Relaxed crystal structures

MoPNSe3 (Pmma), relaxed in r2SCAN+rVV10:
{"group": "Pmma", "cell": {"a": 5.428, "b": 3.36, "c": 15.388}, "sites": [["Mo", "2a", 0, 0, 0], ["P", "2e", 0.25, 0, 0.4493], ["N", "2c", 0, 0, 0.5], ["Se", "2e", 0.25, 0, 0.138], ["Se", "2f", 0.25, 0.5, 0.349], ["Se", "2f", 0.25, 0.5, 0.9055]]}

MoPNSe3 (Amm2), relaxed in r2SCAN+rVV10:
{"group": "Amm2", "cell": {"a": 3.362, "b": 28.39, "c": 5.433}, "sites": [["Mo", "2a", 0, 0, 0], ["Mo", "2b", 0.5, 0, 0.4976], ["P", "4d", 0, 0.2233, 0.5924], ["N", "4d", 0, 0.2415, 0.3174], ["Se", "4d", 0, 0.0587, 0.6607], ["Se", "4e", 0.5, 0.0593, 0.1603], ["Se", "4e", 0.5, 0.1695, 0.6332]]}

PNSe (Pca21), no spin, relaxed in r2SCAN+rVV10:
{"group": "Pca2_1", "cell": {"a": 5.242, "b": 8.24, "c": 4.64}, "sites": [["P", "4a", 0.4166, 0.1023, 0.2815], ["N", "4a", 0.3681, 0.0337, 0.628], ["Se", "4a", 0.5087, 0.3384, 0.2185]]}

PNSe (Cmc21), no spin, relaxed in r2SCAN+rVV10:
{"group": "Cmc2_1", "cell": {"a": 3.353, "b": 13.581, "c": 4.852}, "sites": [["P", "4a", 0, 0.0587, 0], ["N", "4a", 0, 0.0391, 0.6776], ["Se", "4a", 0.5, 0.1661, 0.1058]]}

MoPNSe3 (C2/m), relaxed in r2SCAN+rVV10:
{"group": "C2/m", "cell": {"a": 17.243, "b": 3.319, "c": 25.218, "beta": 100}, "sites": [["Mo", "4i", 0.0892, 0, 0.1315], ["Mo", "4i", 0.4221, 0, 0.1319], ["Mo", "4i", 0.7556, 0, 0.1314], ["Se", "4i", 0.2944, 0, 0.0649], ["Se", "4i", 0.6276, 0, 0.0649], ["Se", "4i", 0.9609, 0, 0.0653], ["Se", "4i", 0.3274, 0, 0.1982], ["Se", "4i", 0.6617, 0, 0.1982], ["Se", "4i", -0.0049, 0, 0.198], ["Se", "4i", 0.1667, 0, 0.3428], ["Se", "4i", 0.4765, 0, 0.3215], ["Se", "4i", 0.397, 0, 0.5218], ["P", "4i", 0.7548, 0, 0.3682], ["P", "4i", 0.913, 0, 0.3578], ["P", "4i", 0.872, 0, 0.4608], ["N", "4i", 0.8218, 0, 0.3316], ["N", "4i", 0.7821, 0, 0.4317], ["N", "4i", 0.9359, 0, 0.4216]]}

MoPNSe3 (P1), relaxed in r2SCAN+rVV10:
{"group": "P1", "cell": {"a": 6.411, "b": 14.207, "c": 14.429, "alpha": 95.78, "beta": 88.31, "gamma": 97.95}, "sites": [["Mo", "1a", 0, 0, 0], ["Mo", "1a", 0.5004, 0.0005, 0.0007], ["Mo", "1a", 0.2998, 0.1998, -0.0011], ["Mo", "1a", 0.801, 0.2005, -0.0006], ["Mo", "1a", 0.5998, 0.3996, -0.0033], ["Mo", "1a", 0.1015, 0.4002, -0.0031], ["Mo", "1a", 0.8999, 0.5998, -0.0034], ["Mo", "1a", 0.4013, 0.6, -0.0036], ["Mo", "1a", 0.2001, 0.8002, -0.001], ["Mo", "1a", 0.7006, 0.8, -0.0016], ["Se", "1a", 0.2639, 0.0794, 0.1177], ["Se", "1a", 0.7654, 0.0797, 0.1174], ["Se", "1a", 0.5645, 0.2795, 0.1157], ["Se", "1a", 0.0661, 0.2805, 0.1155], ["Se", "1a", 0.8643, 0.4783, 0.1137], ["Se", "1a", 0.3655, 0.4795, 0.1137], ["Se", "1a", 0.1639, 0.6772, 0.1144], ["Se", "1a", 0.6642, 0.6783, 0.1145], ["Se", "1a", 0.4641, 0.8779, 0.1167], ["Se", "1a", 0.9635, 0.8784, 0.1169], ["Se", "1a", 0.2723, 0.0544, 0.8828], ["Se", "1a", 0.7724, 0.0557, 0.8829], ["Se", "1a", 0.572, 0.2537, 0.8812], ["Se", "1a", 0.0724, 0.2547, 0.8808], ["Se", "1a", 0.8728, 0.4548, 0.8795], ["Se", "1a", 0.3732, 0.4551, 0.8787], ["Se", "1a", 0.1736, 0.6566, 0.8803], ["Se", "1a", 0.6738, 0.656, 0.8794], ["Se", "1a", 0.4732, 0.8569, 0.8825], ["Se", "1a", 0.9733, 0.8558, 0.8818], ["P", "1a", 0.0293, 0.0359, 0.5521], ["P", "1a", 0.4282, 0.236, 0.5536], ["P", "1a", 0.8271, 0.4361, 0.5538], ["P", "1a", 0.2277, 0.6362, 0.5524], ["P", "1a", 0.6291, 0.836, 0.5513], ["P", "1a", 0.3333, 0.9256, 0.443], ["P", "1a", 0.7325, 0.1256, 0.4443], ["P", "1a", 0.1313, 0.3251, 0.4452], ["P", "1a", 0.5312, 0.5246, 0.4445], ["P", "1a", 0.9325, 0.725, 0.4431], ["N", "1a", 0.4499, 0.8962, 0.5285], ["N", "1a", 0.8486, 0.0954, 0.5296], ["N", "1a", 0.246, 0.2946, 0.5307], ["N", "1a", 0.6454, 0.4947, 0.5303], ["N", "1a", 0.0481, 0.696, 0.5289], ["N", "1a", 0.1508, 0.9895, 0.4662], ["N", "1a", 0.5509, 0.1898, 0.4681], ["N", "1a", 0.9497, 0.3893, 0.4685], ["N", "1a", 0.3485, 0.5884, 0.467], ["N", "1a", 0.7492, 0.7885, 0.4655], ["Se", "1a", 0.2737, 0.1267, 0.6538], ["Se", "1a", 0.6699, 0.3287, 0.6555], ["Se", "1a", 0.0667, 0.5299, 0.6551], ["Se", "1a", 0.4695, 0.7285, 0.653], ["Se", "1a", 0.8738, 0.9265, 0.6522], ["Se", "1a", 0.5813, 0.9984, 0.3417], ["Se", "1a", 0.9787, 0.198, 0.3428], ["Se", "1a", 0.3804, 0.396, 0.3438], ["Se", "1a", 0.7842, 0.5952, 0.3434], ["Se", "1a", 0.1845, 0.7969, 0.342]]}

MoPNSe3 (C2/m), relaxed in r2SCAN+rVV10:
{"group": "C2/m", "cell": {"a": 17.235, "b": 3.318, "c": 49.635, "beta": 92.14}, "sites": [["Mo", "4i", 0.2849, 0, 0.0659], ["Mo", "4i", 0.6182, 0, 0.0659], ["Mo", "4i", 0.9515, 0, 0.0659], ["Mo", "4i", 0.0772, 0, 0.1976], ["Mo", "4i", 0.4099, 0, 0.1978], ["Mo", "4i", 0.7435, 0, 0.1976], ["Se", "4i", 0.0591, 0, 0.0326], ["Se", "4i", 0.3924, 0, 0.0325], ["Se", "4i", 0.7257, 0, 0.0326], ["Se", "4i", 0.0662, 0, 0.0992], ["Se", "4i", 0.3996, 0, 0.0992], ["Se", "4i", 0.7329, 0, 0.0992], ["Se", "4i", 0.2956, 0, 0.1643], ["Se", "4i", 0.6288, 0, 0.1643], ["Se", "4i", 0.962, 0, 0.1644], ["Se", "4i", 0.302, 0, 0.231], ["Se", "4i", 0.6363, 0, 0.231], ["Se", "4i", 0.9697, 0, 0.2309], ["Se", "4i", 0.1133, 0, 0.3041], ["Se", "4i", 0.4271, 0, 0.2925], ["Se", "4i", 0.3105, 0, 0.3932], ["Se", "4i", 0.7237, 0, 0.4591], ["Se", "4i", 0.412, 0, 0.4734], ["Se", "4i", 0.5219, 0, 0.3712], ["P", "4i", 0.6966, 0, 0.3166], ["P", "4i", 0.8568, 0, 0.3109], ["P", "4i", 0.7965, 0, 0.3627], ["P", "4i", 0.1396, 0, 0.4469], ["P", "4i", 0.9795, 0, 0.454], ["P", "4i", 0.0369, 0, 0.4017], ["N", "4i", 0.7705, 0, 0.2981], ["N", "4i", 0.712, 0, 0.3484], ["N", "4i", 0.8677, 0, 0.3428], ["N", "4i", 0.067, 0, 0.4659], ["N", "4i", 0.1224, 0, 0.4153], ["N", "4i", 0.967, 0, 0.4221]]}

P2N3Se (Cmc21), no spin, relaxed in r2SCAN+rVV10:
{"group": "Cmc2_1", "cell": {"a": 6.066, "b": 11.646, "c": 4.916}, "sites": [["P", "8b", 0.23, 0.0668, 0], ["N", "8b", 0.2621, 0.0443, 0.6834], ["N", "4a", 0, 0.133, 0.0655], ["Se", "4a", 0.5, 0.2007, 0.0875]]}

MoPNSe3 (C2/m), relaxed in r2SCAN+rVV10:
{"group": "C2/m", "cell": {"a": 17.077, "b": 3.326, "c": 51.949, "beta": 99.55}, "sites": [["Mo", "4i", 0.3101, 0, 0.0639], ["Mo", "4i", 0.6435, 0, 0.0639], ["Mo", "4i", 0.9768, 0, 0.0639], ["Mo", "4i", 0.152, 0, 0.1916], ["Mo", "4i", 0.4853, 0, 0.1918], ["Mo", "4i", 0.8191, 0, 0.1917], ["Se", "4i", 0.0718, 0, 0.0315], ["Se", "4i", 0.4052, 0, 0.0315], ["Se", "4i", 0.7385, 0, 0.0315], ["Se", "4i", 0.1045, 0, 0.0962], ["Se", "4i", 0.4378, 0, 0.0962], ["Se", "4i", 0.7712, 0, 0.0962], ["Se", "4i", 0.358, 0, 0.1594], ["Se", "4i", 0.6912, 0, 0.1593], ["Se", "4i", 1.0242, 0, 0.1594], ["Se", "4i", 0.3904, 0, 0.2242], ["Se", "4i", 0.7238, 0, 0.2237], ["Se", "4i", 0.057, 0, 0.2241], ["Se", "4i", 0.2067, 0, 0.2834], ["Se", "4i", 0.5272, 0, 0.3039], ["Se", "4i", 0.1957, 0, 0.3764], ["Se", "4i", 0.5158, 0, 0.3979], ["Se", "4i", 0.35, 0, 0.4414], ["Se", "4i", 0.6694, 0, 0.4653], ["P", "4i", 0.7799, 0, 0.3052], ["P", "4i", 0.9507, 0, 0.3161], ["P", "4i", 0.773, 0, 0.3645], ["P", "4i", 0.9443, 0, 0.3755], ["P", "4i", 0.9201, 0, 0.4642], ["P", "4i", 0.0914, 0, 0.4768], ["N", "4i", 0.8662, 0, 0.2979], ["N", "4i", 0.8574, 0, 0.3826], ["N", "4i", 0.7712, 0, 0.3345], ["N", "4i", 0.9527, 0, 0.3461], ["N", "4i", 1.0081, 0, 0.458], ["N", "4i", 0.9087, 0, 0.4933]]}

MoPNSe3 (Pmc21), relaxed in r2SCAN+rVV10:
{"group": "Pmc2_1", "cell": {"a": 7.414, "b": 6.671, "c": 5.422}, "sites": [["Mo", "2a", 0, -0.067, 0.25], ["Se", "4c", 0.2476, 0.2019, -0.0251], ["Se", "2a", 0, 0.7126, -0.0925], ["P", "2b", 0.5, 0.3872, 0.7798], ["N", "2b", 0.5, 0.438, 0.4937]]}

PNSe (R3m), no spin, relaxed in r2SCAN+rVV10:
{"group": "R3m", "cell": {"a": 19.242, "c": 3.351}, "sites": [["P", "18c", 0.1535, -0.0009, 0], ["N", "9b", 0.0594, -0.0594, 0.0005], ["N", "9b", -0.0907, 0.0907, 0.0026], ["Se", "18c", 0.2181, -0.0264, 0.5007]]}

MoPNSe3 (Pm), relaxed in r2SCAN+rVV10:
{"group": "Pm", "cell": {"a": 11.417, "b": 3.328, "c": 40.372, "beta": 90.71}, "sites": [["Mo", "1a", 0.1667, 0, 0], ["Mo", "1a", 0.6667, 0, 0], ["Mo", "1b", 0.4167, 0.5, 0], ["Mo", "1b", 0.9167, 0.5, 0], ["Mo", "1a", 0.0079, 0, 0.1618], ["Mo", "1a", 0.5074, 0, 0.1624], ["Mo", "1b", 0.2575, 0.5, 0.1622], ["Mo", "1b", 0.757, 0.5, 0.162], ["Mo", "1a", -0.0068, 0, 0.8377], ["Mo", "1a", 0.4929, 0, 0.838], ["Mo", "1b", 0.2432, 0.5, 0.8376], ["Mo", "1b", 0.7437, 0.5, 0.8382], ["Se", "1a", 0.0015, 0, 0.041], ["Se", "1a", 0.5015, 0, 0.041], ["Se", "1b", 0.2515, 0.5, 0.041], ["Se", "1b", 0.7515, 0.5, 0.041], ["Se", "1a", -0.0021, 0, 0.959], ["Se", "1a", 0.4979, 0, 0.959], ["Se", "1b", 0.2479, 0.5, 0.959], ["Se", "1b", 0.748, 0.5, 0.959], ["Se", "1a", 0.1734, 0, 0.121], ["Se", "1a", 0.6719, 0, 0.1211], ["Se", "1b", 0.4229, 0.5, 0.1214], ["Se", "1b", 0.9223, 0.5, 0.1208], ["Se", "1a", 0.176, 0, 0.2031], ["Se", "1a", 0.6766, 0, 0.2033], ["Se", "1b", 0.4258, 0.5, 0.2034], ["Se", "1b", 0.9265, 0.5, 0.2024], ["Se", "1a", 0.162, 0, 0.8786], ["Se", "1a", 0.6618, 0, 0.8792], ["Se", "1b", 0.4113, 0.5, 0.8789], ["Se", "1b", 0.9129, 0.5, 0.8789], ["Se", "1a", 0.1583, 0, 0.7966], ["Se", "1a", 0.6588, 0, 0.7976], ["Se", "1b", 0.4087, 0.5, 0.7968], ["Se", "1b", 0.9078, 0.5, 0.7967], ["Se", "1a", 0.3864, 0, 0.4283], ["Se", "1a", 0.1463, 0, 0.4915], ["Se", "1a", 0.7128, 0, 0.4562], ["Se", "1a", 0.6322, 0, 0.3625], ["Se", "1a", -0.0378, 0, 0.277], ["Se", "1a", 0.2814, 0, 0.3034], ["Se", "1b", 0.2129, 0.5, 0.5715], ["Se", "1b", 0.4532, 0.5, 0.5084], ["Se", "1b", 0.8866, 0.5, 0.5438], ["Se", "1b", -0.0331, 0.5, 0.6375], ["Se", "1b", 0.6367, 0.5, 0.7229], ["Se", "1b", 0.3174, 0.5, 0.6964], ["P", "1b", 0.2702, 0.5, 0.4081], ["P", "1b", 0.082, 0.5, 0.4573], ["P", "1b", 0.8281, 0.5, 0.4365], ["P", "1b", 0.7674, 0.5, 0.3651], ["P", "1b", -0.0387, 0.5, 0.3153], ["P", "1b", 0.2098, 0.5, 0.3358], ["P", "1a", 0.329, 0, 0.5918], ["P", "1a", 0.5173, 0, 0.5426], ["P", "1a", 0.7712, 0, 0.5634], ["P", "1a", 0.8318, 0, 0.6348], ["P", "1a", 0.6378, 0, 0.6846], ["P", "1a", 0.3892, 0, 0.6641], ["N", "1b", 0.1416, 0.5, 0.4221], ["N", "1b", 0.8448, 0.5, 0.3978], ["N", "1b", 0.0722, 0.5, 0.3393], ["N", "1b", -0.0543, 0.5, 0.4569], ["N", "1b", 0.8398, 0.5, 0.3325], ["N", "1b", 0.2799, 0.5, 0.3694], ["N", "1a", 0.4576, 0, 0.5777], ["N", "1a", 0.7544, 0, 0.6021], ["N", "1a", 0.5269, 0, 0.6607], ["N", "1a", 0.6537, 0, 0.543], ["N", "1a", 0.7593, 0, 0.6674], ["N", "1a", 0.3193, 0, 0.6304]]}

MoPNSe3 (P-1), relaxed in r2SCAN+rVV10:
{"group": "P-1", "cell": {"a": 5.882, "b": 6.577, "c": 24.985, "alpha": 95.52, "beta": 94.47, "gamma": 91.05}, "sites": [["Mo", "2i", 0.213, 0.0809, 0.3676], ["Mo", "2i", 0.2134, 0.5811, 0.368], ["Mo", "2i", 0.2871, 0.1699, 0.6324], ["Mo", "2i", 0.2875, 0.6694, 0.6324], ["P", "2i", 0.0502, 0.7354, 0.1246], ["P", "2i", 0.2504, 0.1859, 0.9653], ["P", "2i", 0.4533, 0.2562, 0.074], ["P", "2i", 0.4906, 0.5876, 0.1043], ["N", "2i", 0.0159, 0.2562, 0.9376], ["N", "2i", 0.2477, 0.2185, 0.0295], ["N", "2i", 0.273, 0.6134, 0.1374], ["N", "2i", 0.4739, 0.2766, 0.9432], ["Se", "2i", 0.0219, 0.3066, 0.3015], ["Se", "2i", 0.0228, 0.8047, 0.3016], ["Se", "2i", 0.0665, 0.3541, 0.434], ["Se", "2i", 0.0668, 0.8549, 0.4341], ["Se", "2i", 0.0831, 0.0454, 0.175], ["Se", "2i", 0.2059, 0.8286, 0.9461], ["Se", "2i", 0.221, 0.4036, 0.8295], ["Se", "2i", 0.4326, 0.3959, 0.5659], ["Se", "2i", 0.4333, 0.8961, 0.5662], ["Se", "2i", 0.4519, 0.1128, 0.1536], ["Se", "2i", 0.4777, 0.9457, 0.699], ["Se", "2i", 0.4792, 0.4456, 0.6988]]}
